Relaxed surfaces of WZr15N16 (P-6m2)

Miller indices refer to the conventional cell with roughly a = 6.3 Å, c = 10.9 Å. A slab's termination, or an adsorbate's site, needn't be the most stable one. Unless it was free, the lattice is the bulk crystal's, which may come from another functional.

A (10-10) slab (32 N, 2 W and 30 Zr atoms), relaxed in r2SCAN with the first 32 atoms held:
64
Lattice="6.3816 0 0 0 10.8168 0 0 0 26.9788" pbc="T T F"
N 1.563 1.373 11.166
N 4.818 1.373 11.166
Zr 1.592 5.408 11.182
Zr 4.79 5.408 11.182
N 1.563 9.444 11.166
N 4.818 9.444 11.166
Zr 0 2.709 12.103
Zr 3.191 2.719 12.106
Zr 0 8.108 12.103
Zr 3.191 8.098 12.106
Zr 1.596 0 13.027
Zr 4.786 0 13.027
N 1.603 3.984 13.023
N 4.779 3.984 13.023
N 1.603 6.833 13.023
N 4.779 6.833 13.023
N 0 1.4 13.948
Zr 0 5.408 13.948
N 0 9.417 13.948
N 3.191 1.373 13.985
Zr 3.191 5.408 13.952
N 3.191 9.444 13.985
Zr 1.597 2.709 14.87
Zr 4.784 2.709 14.87
Zr 1.597 8.108 14.87
Zr 4.784 8.108 14.87
Zr 0 0 15.79
W 3.191 0 15.79
N 0 3.984 15.798
N 3.191 3.988 15.79
N 0 6.833 15.798
N 3.191 6.829 15.79
Zr 1.581 0 7.75
Zr 4.801 0 7.75
N 3.191 1.425 8.42
N 3.191 9.391 8.42
N 0 1.377 8.503
N 0 9.44 8.503
Zr 1.603 2.636 9.416
Zr 4.778 2.636 9.416
Zr 1.603 8.181 9.416
Zr 4.778 8.181 9.416
W 0 0 10.317
Zr 3.191 0 10.299
N 0 3.948 10.252
N 3.191 3.951 10.269
N 0 6.869 10.252
N 3.191 6.865 10.269
N 1.629 1.401 16.697
N 4.753 1.401 16.697
Zr 1.595 5.408 16.682
Zr 4.786 5.408 16.682
N 1.629 9.416 16.697
N 4.753 9.416 16.697
Zr 3.191 2.732 17.575
Zr 0 2.761 17.576
Zr 0 8.056 17.576
Zr 3.191 8.085 17.575
N 1.591 3.963 18.568
N 4.79 3.963 18.568
N 1.591 6.854 18.568
N 4.79 6.854 18.568
Zr 0 5.408 19.264
Zr 3.191 5.408 19.254

A (10-11) slab (48 N, 3 W and 45 Zr atoms), relaxed in r2SCAN with the first 40 atoms held:
96
Lattice="6.3816 0 0 3.1908 12.1469 0 0 0 30.156" pbc="T T F"
Zr 3.191 1.462 11.817
Zr 6.382 1.463 11.813
N 4.818 8.768 12.421
N 7.945 8.768 12.421
N 3.191 11.5 12.813
N 6.382 11.507 12.807
Zr 4.786 6.699 13.454
Zr 7.977 6.699 13.454
N 6.382 5.033 13.637
N 3.191 5.04 13.682
Zr 1.597 3.448 13.863
Zr 4.784 3.448 13.863
Zr 3.191 9.539 13.871
Zr 6.382 9.531 13.864
N 3.191 1.89 14.1
N 6.382 1.89 14.109
Zr 1.599 0.207 14.272
Zr 4.782 0.207 14.272
N 3.191 7.485 14.932
N 6.382 7.526 14.911
N 4.779 10.249 15.263
N 7.984 10.249 15.263
W 3.191 5.442 15.914
Zr 6.382 5.441 15.915
N 1.627 3.808 16.094
N 4.754 3.808 16.094
Zr 3.191 2.192 16.32
Zr 6.382 2.182 16.318
Zr 4.784 8.272 16.328
Zr 7.979 8.272 16.328
N 1.588 0.638 16.559
N 4.793 0.638 16.559
Zr 3.191 11.094 16.739
Zr 6.382 11.096 16.735
N 4.754 6.253 17.343
N 8.009 6.253 17.343
N 3.191 8.993 17.729
N 6.382 8.986 17.735
Zr 1.595 4.184 18.375
Zr 4.786 4.184 18.375
N 4.792 11.06 7.78
N 7.971 11.06 7.78
N 3.191 7.546 8.721
Zr 4.796 9.201 8.693
Zr 7.967 9.201 8.693
Zr 3.191 11.971 8.723
Zr 6.382 11.978 8.734
N 6.382 7.549 8.764
Zr 1.598 5.994 9.033
Zr 4.783 5.994 9.033
N 3.191 4.431 9.101
N 6.382 4.433 9.096
Zr 1.596 2.81 9.429
Zr 4.786 2.81 9.429
N 6.382 10.029 10.031
N 3.191 10.056 10.011
N 1.595 0.638 10.315
N 4.786 0.638 10.315
Zr 3.191 7.946 11.046
W 6.382 7.946 11.049
N 4.823 6.319 11.15
N 7.94 6.319 11.15
Zr 3.191 4.652 11.391
Zr 6.382 4.662 11.392
Zr 4.786 10.853 11.367
Zr 7.978 10.853 11.367
N 1.598 3.125 11.655
N 4.784 3.125 11.655
N 3.191 2.528 18.538
N 6.382 2.57 18.473
Zr 1.574 0.984 18.835
Zr 4.808 0.984 18.835
Zr 3.191 6.966 18.835
Zr 6.382 6.961 18.835
N 3.191 11.521 19.081
N 6.382 11.518 19.06
Zr 4.787 9.821 19.162
Zr 7.976 9.821 19.162
N 6.382 4.923 19.859
N 3.191 4.992 19.863
N 4.796 7.666 20.223
N 7.967 7.666 20.223
W 6.382 2.764 20.553
Zr 3.191 2.818 20.772
N 1.579 1.241 21.12
N 4.803 1.241 21.12
Zr 3.191 11.796 21.215
Zr 6.382 11.788 21.191
Zr 1.593 5.756 21.46
Zr 4.789 5.756 21.46
N 4.787 10.234 21.537
N 7.976 10.234 21.537
Zr 6.382 8.542 21.553
Zr 3.191 8.551 21.551
N 6.382 6.647 22.434
N 3.191 6.657 22.428

A (20-21) slab (64 N, 4 W and 60 Zr atoms), relaxed in r2SCAN with the first 52 atoms held:
128
Lattice="6.3816 0 0 3.1908 22.3283 0 0 0 25.7093" pbc="T T F"
N 1.563 8.015 10.933
N 4.818 8.015 10.933
N 3.191 19.148 10.944
N 6.382 19.165 10.987
N 1.603 2.265 11.38
N 4.779 2.265 11.38
N 3.191 13.426 11.392
N 6.382 13.432 11.385
Zr 3.191 6.478 11.51
Zr 6.382 6.488 11.51
Zr 4.788 17.652 11.514
Zr 7.975 17.652 11.514
N 1.563 10.675 11.613
N 4.818 10.675 11.613
N 3.191 21.861 11.637
N 6.382 21.826 11.666
N 1.603 5.025 12.085
N 4.779 5.025 12.085
N 3.191 16.186 12.097
N 6.382 16.185 12.088
Zr 3.191 3.415 12.634
Zr 6.382 3.416 12.629
Zr 4.79 14.581 12.627
Zr 7.973 14.581 12.627
Zr 1.597 0.572 12.855
Zr 4.784 0.572 12.855
Zr 3.191 11.746 12.856
Zr 6.382 11.737 12.851
Zr 1.596 8.884 13.075
Zr 4.786 8.884 13.075
Zr 3.191 20.048 13.076
W 6.382 20.048 13.076
N 6.382 7.3 13.621
N 4.818 18.495 13.61
N 7.945 18.495 13.61
N 3.191 7.317 13.664
N 3.191 1.584 14.063
N 6.382 1.578 14.07
N 4.779 12.746 14.058
N 7.984 12.746 14.058
Zr 1.597 5.803 14.191
Zr 4.784 5.803 14.191
Zr 3.191 16.958 14.187
Zr 6.382 16.968 14.188
N 3.191 9.977 14.344
N 6.382 10.013 14.314
N 4.818 21.155 14.29
N 7.945 21.155 14.29
N 3.191 4.337 14.766
N 6.382 4.338 14.775
N 4.779 15.505 14.763
N 7.984 15.505 14.763
Zr 6.382 13.553 7.597
Zr 4.866 1.989 7.656
Zr 1.588 10.2 7.91
Zr 4.794 10.2 7.909
Zr 6.324 21.392 7.863
N 3.191 8.643 8.23
N 4.776 19.85 8.202
N 7.973 19.894 8.223
W 3.182 21.398 8.152
N 6.381 11.701 8.285
N 6.382 8.745 8.381
N 3.359 2.935 8.723
N 6.263 2.954 8.739
N 4.882 14.234 8.772
N 7.881 14.236 8.773
N 4.735 0.263 8.945
Zr 1.605 7.258 8.931
Zr 4.779 7.26 8.932
Zr 3.188 18.508 8.883
Zr 6.38 18.487 8.911
N 1.605 0.127 9.001
N 3.191 11.325 8.966
N 3.188 5.762 9.387
N 6.388 5.773 9.384
N 4.781 16.995 9.387
N 7.976 16.996 9.39
Zr 1.598 4.097 9.81
Zr 3.19 15.312 9.811
Zr 4.791 4.167 9.909
Zr 4.799 12.422 10.045
Zr 7.964 12.423 10.045
Zr 6.38 15.408 9.961
Zr 6.43 1.231 10.084
Zr 3.155 1.288 10.087
Zr 3.191 9.578 10.446
Zr 7.968 20.788 10.446
Zr 4.814 20.715 10.504
W 6.382 9.567 10.556
Zr 1.595 2.698 15.3
Zr 4.786 2.748 15.262
Zr 3.19 13.847 15.303
Zr 6.381 13.9 15.263
Zr 4.825 11.03 15.587
Zr 7.938 11.027 15.587
Zr 6.426 22.212 15.589
Zr 9.515 22.215 15.596
W 3.195 8.102 15.672
Zr 4.796 19.311 15.739
Zr 6.383 8.193 15.837
Zr 7.975 19.373 15.851
N 1.627 6.579 16.286
N 4.754 6.583 16.294
N 3.185 17.698 16.286
N 6.385 17.701 16.294
N 4.79 0.972 16.746
N 6.381 12.1 16.743
N 1.587 0.856 16.799
Zr 3.192 5.087 16.808
Zr 6.38 5.057 16.803
N 3.192 11.973 16.819
Zr 4.786 16.185 16.805
Zr 7.976 16.181 16.807
N 1.762 9.241 16.861
N 4.619 9.244 16.856
N 3.328 20.508 16.947
N 6.247 20.509 16.935
N 1.592 3.678 17.476
N 4.788 3.701 17.518
N 3.192 14.797 17.487
N 6.38 14.819 17.523
Zr 3.218 2.131 17.834
Zr 6.358 2.117 17.84
Zr 4.81 13.237 17.837
Zr 7.954 13.235 17.836
Zr 3.189 10.104 17.984
Zr 4.786 21.399 18.02

A (20-23) slab (80 N, 5 W and 75 Zr atoms), relaxed in r2SCAN with the first 52 atoms held:
160
Lattice="6.3816 0 0 3.1908 27.2562 0 0 0 25.9741" pbc="T T F"
Zr 1.595 8.025 10.972
Zr 4.786 8.025 10.972
Zr 3.191 21.653 10.972
W 6.382 21.653 10.972
N 3.191 12.871 11.204
N 6.382 12.863 11.208
N 4.793 26.499 11.199
N 7.97 26.499 11.199
Zr 3.191 10.737 11.887
Zr 6.382 10.743 11.894
Zr 4.788 24.363 11.889
Zr 7.975 24.363 11.889
N 4.818 22.194 12.523
N 7.945 22.194 12.523
N 6.382 8.532 12.567
N 3.191 8.576 12.554
Zr 1.599 13.44 12.798
Zr 4.782 13.44 12.798
Zr 3.191 27.067 12.799
Zr 6.382 27.064 12.803
N 1.603 1.504 12.931
N 4.779 1.504 12.931
N 3.191 15.126 12.932
N 6.382 15.124 12.941
Zr 3.191 3.066 12.973
Zr 6.382 3.075 12.977
N 1.563 4.705 13.046
N 4.818 4.705 13.046
Zr 4.784 16.701 12.98
Zr 7.979 16.701 12.98
N 6.382 18.301 13.044
N 3.191 18.3 13.09
Zr 3.191 6.344 13.165
W 6.382 6.344 13.165
Zr 4.786 19.972 13.165
Zr 7.977 19.972 13.165
N 1.588 11.19 13.392
N 4.793 11.19 13.392
N 3.191 24.81 13.402
N 6.382 24.818 13.397
Zr 1.593 9.054 14.082
Zr 4.788 9.054 14.082
Zr 3.191 22.691 14.088
Zr 6.382 22.684 14.08
N 1.563 6.885 14.716
N 4.818 6.885 14.716
N 6.382 20.523 14.748
N 3.191 20.479 14.761
Zr 3.191 11.758 14.993
Zr 6.382 11.755 14.996
Zr 4.79 25.387 14.991
Zr 7.973 25.387 14.991
Zr 4.802 0.513 7.676
Zr 6.385 14.129 7.688
N 6.381 12.037 8.237
N 7.976 25.689 8.237
N 1.59 4.948 8.364
N 3.189 11.474 8.434
N 3.189 18.521 8.396
N 4.794 25.268 8.393
Zr 3.219 3.297 8.488
Zr 6.351 3.318 8.505
N 4.79 4.948 8.466
Zr 4.809 16.9 8.509
Zr 7.951 16.907 8.513
N 6.377 18.53 8.493
Zr 3.179 6.496 8.639
N 1.65 8.16 8.623
N 4.731 8.156 8.63
N 3.172 21.686 8.621
Zr 6.396 6.506 8.681
Zr 4.767 20.081 8.674
Zr 7.988 20.086 8.679
N 6.396 21.677 8.684
Zr 6.379 9.742 8.846
Zr 4.787 23.301 8.911
Zr 7.961 23.32 8.916
N 3.248 0.97 8.958
N 6.334 0.974 8.953
N 4.832 14.572 8.965
N 7.932 14.572 8.966
W 3.189 9.662 9.1
Zr 1.637 12.412 9.59
Zr 4.744 12.413 9.587
Zr 3.241 26.059 9.578
Zr 6.329 26.074 9.564
N 1.536 10.241 10.373
N 4.847 10.246 10.374
N 6.398 23.825 10.4
N 3.172 23.866 10.381
Zr 1.595 1.467 10.517
Zr 3.19 15.076 10.523
Zr 4.788 1.503 10.618
Zr 6.382 15.118 10.628
N 3.199 3.166 10.738
Zr 1.598 4.734 10.718
N 4.784 16.785 10.743
N 7.98 16.783 10.745
Zr 3.192 18.343 10.745
N 6.376 3.164 10.751
Zr 4.787 4.756 10.765
N 3.193 6.364 10.81
Zr 6.382 18.36 10.777
N 4.827 20.03 10.817
N 7.935 20.029 10.817
N 6.383 6.365 10.87
N 3.188 3.074 15.127
Zr 1.623 1.445 15.237
Zr 4.764 1.435 15.222
N 6.386 3.002 15.218
N 1.59 13.432 15.168
N 4.79 13.434 15.168
Zr 3.19 15.041 15.205
Zr 6.382 15.016 15.175
N 4.753 16.677 15.21
N 8.01 16.675 15.212
N 3.196 27.066 15.182
N 6.384 27.057 15.184
Zr 4.812 4.681 15.287
Zr 6.382 18.297 15.316
Zr 1.573 4.707 15.39
W 3.192 18.343 15.41
N 3.212 9.499 15.608
N 6.356 9.505 15.609
N 4.81 23.134 15.601
N 7.959 23.131 15.599
Zr 3.121 7.345 16.387
Zr 6.414 7.347 16.432
Zr 4.728 20.984 16.391
Zr 8.04 20.985 16.393
N 3.208 5.09 16.918
N 4.775 18.795 16.942
N 7.989 18.796 16.942
N 6.3 5.18 16.969
Zr 1.593 10.092 17.103
Zr 4.782 10.102 17.088
Zr 3.196 23.727 17.098
Zr 6.387 23.725 17.087
W 3.256 2.783 17.171
Zr 1.603 13.313 17.32
Zr 4.778 13.322 17.317
Zr 3.214 26.962 17.329
Zr 6.391 26.956 17.334
N 3.203 11.715 17.394
N 6.363 11.719 17.397
Zr 4.792 16.552 17.413
Zr 7.97 16.551 17.415
N 4.81 25.354 17.396
N 7.974 25.356 17.395
N 4.815 1.284 17.525
Zr 6.401 2.875 17.482
N 3.188 14.89 17.549
N 6.383 14.898 17.457
N 1.639 1.286 17.573
N 1.603 8.088 17.585
N 3.193 21.728 17.58
N 4.75 7.622 17.731
N 6.383 21.336 17.719
Zr 4.71 5.528 18.225
Zr 6.383 19.259 18.208

A (10-10) slab with H added as an adsorbate (1 H, 32 N, 2 W and 30 Zr atoms), relaxed in r2SCAN with the first 48 atoms held:
65
Lattice="6.3816 0 0 0 10.8168 0 0 0 26.9788" pbc="T T F"
Zr 0 5.408 6.465
Zr 3.191 5.408 6.475
N 1.591 3.963 7.16
N 4.79 3.963 7.16
N 1.591 6.854 7.16
N 4.79 6.854 7.16
Zr 3.191 2.732 8.154
Zr 0 2.761 8.152
Zr 0 8.056 8.152
Zr 3.191 8.085 8.154
N 1.629 1.401 9.031
N 4.753 1.401 9.031
Zr 1.595 5.408 9.046
Zr 4.786 5.408 9.046
N 1.629 9.416 9.031
N 4.753 9.416 9.031
Zr 0 0 9.939
W 3.191 0 9.939
N 0 3.984 9.93
N 3.191 3.988 9.939
N 0 6.833 9.93
N 3.191 6.829 9.939
Zr 1.597 2.709 10.859
Zr 4.784 2.709 10.859
Zr 1.597 8.108 10.859
Zr 4.784 8.108 10.859
N 3.191 1.373 11.744
N 3.191 9.444 11.744
N 0 1.4 11.781
Zr 0 5.408 11.781
Zr 3.191 5.408 11.777
N 0 9.417 11.781
Zr 1.596 0 12.702
Zr 4.786 0 12.702
N 1.603 3.984 12.706
N 4.779 3.984 12.706
N 1.603 6.833 12.706
N 4.779 6.833 12.706
Zr 0 2.709 13.625
Zr 3.191 2.719 13.623
Zr 0 8.108 13.625
Zr 3.191 8.098 13.623
Zr 1.592 5.408 14.546
Zr 4.79 5.408 14.546
N 1.563 1.373 14.563
N 4.818 1.373 14.563
N 1.563 9.444 14.563
N 4.818 9.444 14.563
W 0 -0.001 15.441
Zr 3.191 -0.001 15.412
N 0 3.95 15.484
N 3.19 3.954 15.466
N 0.001 6.866 15.485
N 3.192 6.862 15.467
Zr 1.606 2.634 16.31
Zr 4.775 2.635 16.31
Zr 1.606 8.181 16.31
Zr 4.776 8.181 16.31
N 0 1.367 17.175
N 0.001 9.446 17.179
N 3.191 1.406 17.293
N 3.192 9.409 17.297
Zr 1.556 0 18.029
Zr 4.827 -0.001 18.029
H 0 0 19.446

A (10-10) slab with H added as an adsorbate (1 H, 32 N, 2 W and 30 Zr atoms), relaxed in r2SCAN with the first 48 atoms held:
65
Lattice="6.3816 0 0 0 10.8168 0 0 0 26.9788" pbc="T T F"
Zr 1.581 0 6.5
Zr 4.801 0 6.5
N 3.191 1.425 7.17
N 3.191 9.391 7.17
N 0 1.377 7.253
N 0 9.44 7.253
Zr 1.603 2.636 8.166
Zr 4.778 2.636 8.166
Zr 1.603 8.181 8.166
Zr 4.778 8.181 8.166
Zr 3.191 0 9.049
N 0 3.948 9.002
N 3.191 3.951 9.019
N 0 6.869 9.002
N 3.191 6.865 9.019
W 0 0 9.067
N 1.563 1.373 9.916
N 4.818 1.373 9.916
Zr 1.592 5.408 9.932
Zr 4.79 5.408 9.932
N 1.563 9.444 9.916
N 4.818 9.444 9.916
Zr 0 2.709 10.853
Zr 3.191 2.719 10.856
Zr 0 8.108 10.853
Zr 3.191 8.098 10.856
Zr 1.596 0 11.777
Zr 4.786 0 11.777
N 1.603 3.984 11.773
N 4.779 3.984 11.773
N 1.603 6.833 11.773
N 4.779 6.833 11.773
N 0 1.4 12.698
N 3.191 1.373 12.735
Zr 0 5.408 12.698
Zr 3.191 5.408 12.702
N 0 9.417 12.698
N 3.191 9.444 12.735
Zr 1.597 2.709 13.62
Zr 4.784 2.709 13.62
Zr 1.597 8.108 13.62
Zr 4.784 8.108 13.62
Zr 0 0 14.54
W 3.191 0 14.54
N 0 3.984 14.548
N 3.191 3.988 14.54
N 0 6.833 14.548
N 3.191 6.829 14.54
Zr 1.598 5.408 15.442
Zr 4.786 5.409 15.42
N 1.63 9.413 15.45
N 1.63 1.404 15.45
N 4.753 1.402 15.453
N 4.753 9.415 15.453
Zr 3.194 2.739 16.327
Zr 6.375 2.766 16.327
Zr 3.195 8.078 16.327
Zr 6.375 8.051 16.327
N 1.589 3.952 17.259
N 4.791 3.969 17.331
N 4.791 6.846 17.328
N 1.589 6.864 17.258
Zr 0.034 5.408 18.066
Zr 3.167 5.408 18.054
H 1.6 5.411 19.473

A (10-10) slab with N added as an adsorbate (33 N, 2 W and 30 Zr atoms), relaxed in r2SCAN with the first 48 atoms held:
65
Lattice="6.3816 0 0 0 10.8168 0 0 0 26.9788" pbc="T T F"
Zr 0 5.408 6.465
Zr 3.191 5.408 6.475
N 1.591 3.963 7.16
N 4.79 3.963 7.16
N 1.591 6.854 7.16
N 4.79 6.854 7.16
Zr 3.191 2.732 8.154
Zr 0 2.761 8.152
Zr 0 8.056 8.152
Zr 3.191 8.085 8.154
N 1.629 1.401 9.031
N 4.753 1.401 9.031
Zr 1.595 5.408 9.046
Zr 4.786 5.408 9.046
N 1.629 9.416 9.031
N 4.753 9.416 9.031
Zr 0 0 9.939
W 3.191 0 9.939
N 0 3.984 9.93
N 3.191 3.988 9.939
N 0 6.833 9.93
N 3.191 6.829 9.939
Zr 1.597 2.709 10.859
Zr 4.784 2.709 10.859
Zr 1.597 8.108 10.859
Zr 4.784 8.108 10.859
N 3.191 1.373 11.744
N 3.191 9.444 11.744
N 0 1.4 11.781
Zr 0 5.408 11.781
Zr 3.191 5.408 11.777
N 0 9.417 11.781
Zr 1.596 0 12.702
Zr 4.786 0 12.702
N 1.603 3.984 12.706
N 4.779 3.984 12.706
N 1.603 6.833 12.706
N 4.779 6.833 12.706
Zr 0 2.709 13.625
Zr 3.191 2.719 13.623
Zr 0 8.108 13.625
Zr 3.191 8.098 13.623
Zr 1.592 5.408 14.546
Zr 4.79 5.408 14.546
N 1.563 1.373 14.563
N 4.818 1.373 14.563
N 1.563 9.444 14.563
N 4.818 9.444 14.563
W 0 0 15.372
Zr 3.191 0 15.464
N 0 3.942 15.484
N 3.191 3.951 15.465
N 0 6.874 15.484
N 3.191 6.866 15.465
Zr 1.611 2.619 16.313
Zr 4.77 2.619 16.313
Zr 1.611 8.198 16.313
Zr 4.77 8.198 16.313
N 0 1.36 17.114
N 0 9.456 17.114
N 3.191 1.443 17.324
N 3.19 9.373 17.324
Zr 1.435 0 18.151
Zr 4.946 0 18.151
N 6.381 -0.001 19.508

A (10-10) slab with N added as an adsorbate (33 N, 2 W and 30 Zr atoms), relaxed in r2SCAN with the first 48 atoms held:
65
Lattice="6.3816 0 0 0 10.8168 0 0 0 26.9788" pbc="T T F"
Zr 1.581 0 6.5
Zr 4.801 0 6.5
N 3.191 1.425 7.17
N 3.191 9.391 7.17
N 0 1.377 7.253
N 0 9.44 7.253
Zr 1.603 2.636 8.166
Zr 4.778 2.636 8.166
Zr 1.603 8.181 8.166
Zr 4.778 8.181 8.166
Zr 3.191 0 9.049
N 0 3.948 9.002
N 3.191 3.951 9.019
N 0 6.869 9.002
N 3.191 6.865 9.019
W 0 0 9.067
N 1.563 1.373 9.916
N 4.818 1.373 9.916
Zr 1.592 5.408 9.932
Zr 4.79 5.408 9.932
N 1.563 9.444 9.916
N 4.818 9.444 9.916
Zr 0 2.709 10.853
Zr 3.191 2.719 10.856
Zr 0 8.108 10.853
Zr 3.191 8.098 10.856
Zr 1.596 0 11.777
Zr 4.786 0 11.777
N 1.603 3.984 11.773
N 4.779 3.984 11.773
N 1.603 6.833 11.773
N 4.779 6.833 11.773
N 0 1.4 12.698
N 3.191 1.373 12.735
Zr 0 5.408 12.698
Zr 3.191 5.408 12.702
N 0 9.417 12.698
N 3.191 9.444 12.735
Zr 1.597 2.709 13.62
Zr 4.784 2.709 13.62
Zr 1.597 8.108 13.62
Zr 4.784 8.108 13.62
Zr 0 0 14.54
W 3.191 0 14.54
N 0 3.984 14.548
N 3.191 3.988 14.54
N 0 6.833 14.548
N 3.191 6.829 14.54
N 4.754 1.406 15.448
Zr 4.784 5.408 15.393
N 4.754 9.41 15.448
N 1.624 1.407 15.451
Zr 1.596 5.408 15.471
N 1.624 9.41 15.451
Zr 0.012 2.786 16.33
Zr 3.181 2.758 16.329
Zr 0.012 8.031 16.331
Zr 3.181 8.058 16.329
N 4.791 3.966 17.192
N 4.791 6.852 17.192
N 1.589 3.93 17.349
N 1.589 6.885 17.349
Zr 3.337 5.408 18.181
Zr 6.225 5.409 18.191
N 4.778 5.408 19.528

A (10-10) slab (32 N, 2 W and 30 Zr atoms), relaxed in HSE06+D4 with the first 48 atoms held:
64
Lattice="6.3816 0 0 0 10.8168 0 0 0 26.9788" pbc="T T F"
Zr 0 5.408 6.465
Zr 3.191 5.408 6.475
N 1.591 3.963 7.16
N 4.79 3.963 7.16
N 1.591 6.854 7.16
N 4.79 6.854 7.16
Zr 3.191 2.732 8.154
Zr 0 2.761 8.152
Zr 0 8.056 8.152
Zr 3.191 8.085 8.154
N 1.629 1.401 9.031
N 4.753 1.401 9.031
Zr 1.595 5.408 9.046
Zr 4.786 5.408 9.046
N 1.629 9.416 9.031
N 4.753 9.416 9.031
Zr 0 0 9.939
W 3.191 0 9.939
N 0 3.984 9.93
N 3.191 3.988 9.939
N 0 6.833 9.93
N 3.191 6.829 9.939
Zr 1.597 2.709 10.859
Zr 4.784 2.709 10.859
Zr 1.597 8.108 10.859
Zr 4.784 8.108 10.859
N 3.191 1.373 11.744
N 3.191 9.444 11.744
N 0 1.4 11.781
Zr 0 5.408 11.781
Zr 3.191 5.408 11.777
N 0 9.417 11.781
Zr 1.596 0 12.702
Zr 4.786 0 12.702
N 1.603 3.984 12.706
N 4.779 3.984 12.706
N 1.603 6.833 12.706
N 4.779 6.833 12.706
Zr 0 2.709 13.625
Zr 3.191 2.719 13.623
Zr 0 8.108 13.625
Zr 3.191 8.098 13.623
Zr 1.592 5.408 14.546
Zr 4.79 5.408 14.546
N 1.563 1.373 14.563
N 4.818 1.373 14.563
N 1.563 9.444 14.563
N 4.818 9.444 14.563
W 0 0 15.375
Zr 3.191 0 15.405
N 3.191 3.949 15.447
N 3.191 6.867 15.447
N 0 3.947 15.46
N 0 6.869 15.46
Zr 1.605 2.629 16.284
Zr 4.777 2.629 16.284
Zr 1.605 8.188 16.284
Zr 4.777 8.188 16.284
N 0 1.372 17.178
N 0 9.445 17.178
N 3.191 1.421 17.262
N 3.191 9.395 17.262
Zr 1.574 0 17.917
Zr 4.808 0 17.917

A (10-10) slab with H added as an adsorbate (1 H, 32 N, 2 W and 30 Zr atoms), relaxed in HSE06+D4 with the first 48 atoms held:
65
Lattice="6.3816 0 0 0 10.8168 0 0 0 26.9788" pbc="T T F"
Zr 0 5.408 6.465
Zr 3.191 5.408 6.475
N 1.591 3.963 7.16
N 4.79 3.963 7.16
N 1.591 6.854 7.16
N 4.79 6.854 7.16
Zr 3.191 2.732 8.154
Zr 0 2.761 8.152
Zr 0 8.056 8.152
Zr 3.191 8.085 8.154
N 1.629 1.401 9.031
N 4.753 1.401 9.031
Zr 1.595 5.408 9.046
Zr 4.786 5.408 9.046
N 1.629 9.416 9.031
N 4.753 9.416 9.031
Zr 0 0 9.939
W 3.191 0 9.939
N 0 3.984 9.93
N 3.191 3.988 9.939
N 0 6.833 9.93
N 3.191 6.829 9.939
Zr 1.597 2.709 10.859
Zr 4.784 2.709 10.859
Zr 1.597 8.108 10.859
Zr 4.784 8.108 10.859
N 3.191 1.373 11.744
N 3.191 9.444 11.744
N 0 1.4 11.781
Zr 0 5.408 11.781
Zr 3.191 5.408 11.777
N 0 9.417 11.781
Zr 1.596 0 12.702
Zr 4.786 0 12.702
N 1.603 3.984 12.706
N 4.779 3.984 12.706
N 1.603 6.833 12.706
N 4.779 6.833 12.706
Zr 0 2.709 13.625
Zr 3.191 2.719 13.623
Zr 0 8.108 13.625
Zr 3.191 8.098 13.623
Zr 1.592 5.408 14.546
Zr 4.79 5.408 14.546
N 1.563 1.373 14.563
N 4.818 1.373 14.563
N 1.563 9.444 14.563
N 4.818 9.444 14.563
W 0 0 15.408
Zr 3.191 0 15.383
N 0 3.949 15.469
N 3.191 3.952 15.455
N 0 6.868 15.469
N 3.191 6.864 15.455
Zr 1.608 2.632 16.279
Zr 4.773 2.632 16.279
Zr 1.608 8.185 16.279
Zr 4.773 8.185 16.279
N 0 1.368 17.129
N 0 9.449 17.13
N 3.191 1.398 17.241
N 3.191 9.419 17.24
Zr 1.542 0 17.96
Zr 4.839 0.001 17.96
H 0 0 19.389

A (10-10) slab with N added as an adsorbate (33 N, 2 W and 30 Zr atoms), relaxed in HSE06+D4 with the first 48 atoms held:
65
Lattice="6.3816 0 0 0 10.8168 0 0 0 26.9788" pbc="T T F"
Zr 0 5.408 6.465
Zr 3.191 5.408 6.475
N 1.591 3.963 7.16
N 4.79 3.963 7.16
N 1.591 6.854 7.16
N 4.79 6.854 7.16
Zr 3.191 2.732 8.154
Zr 0 2.761 8.152
Zr 0 8.056 8.152
Zr 3.191 8.085 8.154
N 1.629 1.401 9.031
N 4.753 1.401 9.031
Zr 1.595 5.408 9.046
Zr 4.786 5.408 9.046
N 1.629 9.416 9.031
N 4.753 9.416 9.031
Zr 0 0 9.939
W 3.191 0 9.939
N 0 3.984 9.93
N 3.191 3.988 9.939
N 0 6.833 9.93
N 3.191 6.829 9.939
Zr 1.597 2.709 10.859
Zr 4.784 2.709 10.859
Zr 1.597 8.108 10.859
Zr 4.784 8.108 10.859
N 3.191 1.373 11.744
N 3.191 9.444 11.744
N 0 1.4 11.781
Zr 0 5.408 11.781
Zr 3.191 5.408 11.777
N 0 9.417 11.781
Zr 1.596 0 12.702
Zr 4.786 0 12.702
N 1.603 3.984 12.706
N 4.779 3.984 12.706
N 1.603 6.833 12.706
N 4.779 6.833 12.706
Zr 0 2.709 13.625
Zr 3.191 2.719 13.623
Zr 0 8.108 13.625
Zr 3.191 8.098 13.623
Zr 1.592 5.408 14.546
Zr 4.79 5.408 14.546
N 1.563 1.373 14.563
N 4.818 1.373 14.563
N 1.563 9.444 14.563
N 4.818 9.444 14.563
W 0 0 15.349
Zr 3.191 0 15.437
N 0 3.941 15.47
N 3.191 3.945 15.454
N 0 6.876 15.47
N 3.191 6.872 15.454
Zr 1.61 2.618 16.283
Zr 4.771 2.618 16.283
Zr 1.61 8.199 16.283
Zr 4.771 8.199 16.283
N 0 1.366 17.075
N 0 9.45 17.075
N 3.191 1.437 17.275
N 3.19 9.379 17.275
Zr 1.428 0 18.09
Zr 4.953 0 18.089
N 6.381 -0.001 19.434
